Relaxed structures from a DFT study of gaseous Hf(OEt)2; name: diethoxohafnium

They can include metastable forms and fragments. An ion may have rearranged or come apart. Learned potentials proposed many of the starting structures.

The neutral form of Hf(OEt)2 (4 C, 10 H, 1 Hf and 2 O atoms, singlet), relaxed in ωB97X-D3(BJ):
17
pbc="F F F"
Hf -0.039 1.635 1.426
C -2.181 -0.208 -1.135
C -2.625 1.088 -0.473
O -1.671 1.547 0.453
H -2.036 -0.998 -0.381
H -2.936 -0.554 -1.859
H -1.229 -0.062 -1.671
H -2.786 1.873 -1.232
H -3.584 0.941 0.055
C 2.221 -1.098 -0.016
C 2.596 -0.267 1.201
O 1.607 0.687 1.501
H 1.275 -1.637 0.159
H 3.005 -1.839 -0.238
H 2.092 -0.453 -0.9
H 2.737 -0.916 2.083
H 3.551 0.26 1.028

The cation of Hf(OEt)2 (4 C, 10 H, 1 Hf and 2 O atoms, charge +1, doublet), relaxed in ωB97X-D3(BJ):
17
pbc="F F F"
Hf -0.039 1.888 1.65
C -1.858 -0.325 -0.999
C -2.359 0.997 -0.458
O -1.452 1.533 0.52
H -1.763 -1.071 -0.195
H -2.575 -0.713 -1.739
H -0.885 -0.207 -1.499
H -2.454 1.755 -1.251
H -3.334 0.893 0.04
C 1.886 -0.986 -0.151
C 2.343 -0.268 1.1
O 1.406 0.753 1.484
H 0.922 -1.491 0.01
H 2.628 -1.751 -0.427
H 1.79 -0.287 -0.997
H 2.432 -0.953 1.956
H 3.312 0.233 0.955

The anion of Hf(OEt)2 (4 C, 10 H, 1 Hf and 2 O atoms, charge -1, doublet), relaxed in ωB97X-D3(BJ):
17
pbc="F F F"
Hf -0.148 -0.458 0.544
C -1.651 -1.902 -3.054
C -1.486 -2.577 -1.691
O -0.972 -1.717 -0.745
H -2.326 -1.035 -2.968
H -2.066 -2.604 -3.8
H -0.677 -1.533 -3.415
H -0.827 -3.465 -1.808
H -2.474 -2.969 -1.363
C 1.678 2.99 1.987
C 1.504 1.606 2.615
O 0.793 0.752 1.8
H 2.247 3.663 2.654
H 2.211 2.906 1.026
H 0.692 3.44 1.785
H 0.994 1.719 3.596
H 2.509 1.184 2.837
